Relaxed point defects in Al2CuVN4 (Pmn21)

Each is one defect in a periodic cell, named by the atoms that it adds and removes. Nearby atoms may have rearranged, and its site needn't be the most stable one. Unless it was free, the lattice is the bulk crystal's, which may come from another functional.

Be in place of one Al atom (Al15BeCu8N32V8, charge +1), loosely relaxed in r2SCAN:
64
Lattice="6.2527 5.4031 -5.0902 6.2527 -5.4031 -5.0902 -6.2527 5.4031 -5.0902" pbc="T T T"
N 6.273 4.306 -13.456
Al 4.693 3.632 -12.745
Al 7.832 3.591 -12.712
N 2.717 1.848 -10.977
N 9.358 1.107 -10.905
N 1.834 3.156 -10.924
N 4.838 3.675 -10.854
N 3.132 6.485 -10.908
N 7.729 3.589 -10.818
N 1.444 8.944 -10.826
N 6.128 0.904 -10.648
Al 7.76 1.807 -10.178
Al 4.589 1.961 -10.175
V 0.187 4.355 -10.204
V 6.286 4.507 -10.177
Cu 3.047 4.592 -10.162
Al 1.549 7.164 -10.171
V -0.001 9.868 -10.178
Be 1.353 1.634 -9.984
N 6.287 -1.105 -8.35
N 0.029 4.312 -8.414
N 6.256 4.323 -8.36
N 1.648 1.779 -8.297
N 4.546 1.833 -8.306
N 7.928 1.833 -8.287
N -1.703 1.856 -8.286
N -1.721 7.238 -8.293
N 1.668 7.21 -8.276
N 9.392 -0.85 -8.155
N 3.145 -0.879 -8.107
N 3.132 4.536 -8.123
Al 7.879 -1.858 -7.736
V 3.105 0.915 -7.667
Al 1.595 3.569 -7.661
Al 4.711 -1.807 -7.617
Cu -0.042 0.849 -7.611
Cu 6.256 0.83 -7.599
V 9.372 0.927 -7.643
Al -1.566 3.63 -7.648
Al 4.689 3.601 -7.628
Al 7.823 3.609 -7.623
Cu -0.04 6.265 -7.572
V 3.124 6.321 -7.628
N 3.138 1.061 -5.848
N -1.432 3.574 -5.751
N 1.422 3.604 -5.772
N 4.924 -1.837 -5.72
N 4.826 3.528 -5.741
N 6.286 0.743 -5.567
N -0.003 0.866 -5.594
N 6.26 -4.566 -5.526
Al 1.551 1.804 -5.193
Al 4.705 -3.624 -5.078
Al 4.721 1.738 -5.104
Al -1.543 1.786 -5.084
V -0.017 4.509 -5.09
Cu 3.133 4.558 -5.096
Cu 3.176 -0.856 -4.999
Cu -3.115 4.245 -4.972
N 1.638 1.787 -3.319
N -1.684 1.825 -3.189
N 3.122 -0.794 -2.929
V 3.043 1.019 -2.556
Cu 0.001 0.841 -2.461

Be in place of one Al atom (Al39BeCu20N80V20, charge -1), loosely relaxed in r2SCAN:
160
Lattice="-12.5054 0 0 -6.2527 -5.4031 10.1804 -6.2527 10.8061 5.0902" pbc="T T T"
N -10.815 1.807 1.809
N -14.187 1.816 1.885
N -7.94 1.83 1.875
N -4.567 1.824 1.878
N -9.385 -0.877 2.053
N -3.127 -0.87 2.069
V -9.409 0.928 2.491
V -3.126 0.918 2.532
Al -14.073 3.589 2.53
Al -10.933 3.56 2.491
Al -7.827 3.591 2.527
Al -4.683 3.592 2.532
Cu -6.26 0.839 2.578
Cu -12.466 0.853 2.566
N -15.639 1.09 4.347
N -9.393 1.094 4.324
N -15.634 6.498 4.346
N -9.375 6.504 4.349
N -13.953 -1.835 4.433
N -11.069 -1.833 4.426
N -7.695 -1.833 4.429
N -4.815 -1.832 4.423
N -13.949 3.57 4.424
N -11.069 3.566 4.4
N -7.696 3.57 4.42
N -4.816 3.569 4.423
N -17.309 8.977 4.424
N -13.949 8.977 4.424
N -11.069 8.98 4.427
N -7.684 8.994 4.422
N -12.513 0.857 4.606
N -6.258 0.856 4.609
N -12.506 6.266 4.612
N -6.254 6.265 4.613
V -12.51 -0.928 5.08
V -6.253 -0.929 5.087
Cu -15.65 -0.847 5.143
Cu -9.383 -0.837 5.127
Al -14.066 1.798 5.076
Al -10.952 1.798 5.064
Al -7.823 1.792 5.061
Al -4.705 1.798 5.079
V -12.501 4.473 5.065
V -6.257 4.476 5.075
Cu -15.634 4.561 5.127
Cu -9.388 4.559 5.117
Al -17.205 7.215 5.079
Al -14.062 7.208 5.08
Al -10.95 7.21 5.078
Al -7.803 7.228 5.076
V -12.514 9.887 5.08
V -6.229 9.916 5.081
Cu -15.631 10.017 5.105
Cu -9.38 9.967 5.13
N -12.513 -1.104 6.893
N -6.249 -1.116 6.899
N -12.504 4.297 6.882
N -6.256 4.299 6.89
N -18.76 9.71 6.901
N -12.508 9.704 6.893
N -14.206 -3.577 6.988
N -10.824 -3.585 6.975
N -7.933 -3.588 6.971
N -4.586 -3.587 6.966
N -17.078 1.82 6.969
N -14.196 1.818 6.966
N -10.821 1.821 6.96
N -7.943 1.815 6.958
N -17.078 7.223 6.972
N -14.194 7.228 6.971
N -10.823 7.228 6.967
N -7.938 7.229 6.968
N -9.378 4.535 7.149
N -15.65 -0.878 7.174
N -9.38 -0.878 7.157
N -15.634 4.533 7.155
Al -14.086 -1.814 7.634
Al -10.941 -1.814 7.625
Al -7.823 -1.821 7.637
V -15.638 0.911 7.625
V -9.383 0.911 7.616
Al -17.189 3.589 7.623
Al -14.076 3.589 7.619
Al -10.933 3.591 7.618
Al -7.828 3.583 7.618
V -15.634 6.322 7.623
V -9.38 6.325 7.623
Al -17.189 9.001 7.622
Al -14.084 9.004 7.626
Al -10.937 8.997 7.626
Al -7.82 8.999 7.629
Al -17.196 -1.848 7.677
Cu -12.508 0.835 7.671
Cu -6.259 0.823 7.671
Cu -18.765 6.236 7.68
Cu -12.508 6.236 7.672
N -15.706 -4.262 9.449
N -9.366 -4.305 9.442
N -15.632 1.092 9.436
N -9.378 1.089 9.431
N -15.637 6.496 9.436
N -9.38 6.492 9.435
N -13.954 -1.818 9.523
N -11.069 -1.834 9.513
N -7.695 -1.844 9.519
N -20.199 3.559 9.508
N -17.319 3.568 9.513
N -13.948 3.572 9.509
N -11.062 3.569 9.507
N -17.328 -1.896 9.562
N -12.525 -4.532 9.709
N -6.178 -4.526 9.732
N -18.748 0.845 9.699
N -12.506 0.865 9.701
N -18.765 6.261 9.708
N -12.507 6.261 9.699
Be -17.207 -3.598 10.175
Al -14.109 -3.594 10.168
Al -10.953 -3.603 10.169
Al -7.759 -3.615 10.172
V -18.735 -0.96 10.169
Cu -15.673 -0.855 10.216
V -12.508 -0.924 10.166
Cu -9.379 -0.851 10.219
Al -20.303 1.783 10.167
Al -17.208 1.793 10.17
Al -14.062 1.804 10.171
Al -10.947 1.802 10.169
V -18.763 4.47 10.168
V -12.503 4.474 10.164
Cu -15.646 4.555 10.218
Cu -9.376 4.555 10.225
Al -20.323 7.202 10.193
Al -17.208 7.204 10.175
Al -14.063 7.202 10.172
Al -10.95 7.204 10.177
N -18.76 -1.103 11.99
N -12.506 -1.097 11.981
N -18.763 4.299 11.98
N -12.505 4.303 11.974
N -20.444 1.819 12.058
N -17.074 1.826 12.061
N -14.191 1.827 12.06
N -10.82 1.823 12.059
N -15.632 -0.862 12.245
N -9.379 -0.87 12.246
N -15.635 4.537 12.246
N -21.889 4.535 12.254
V -21.885 0.917 12.713
V -15.632 0.92 12.717
Al -20.34 3.595 12.714
Al -17.189 3.595 12.718
Al -14.076 3.601 12.721
Al -10.932 3.598 12.72
V -15.628 6.322 12.721
Cu -18.758 0.831 12.765
Cu -12.506 0.837 12.766
Cu -18.773 6.235 12.774
Cu -12.504 6.233 12.813
V -21.913 6.327 12.759
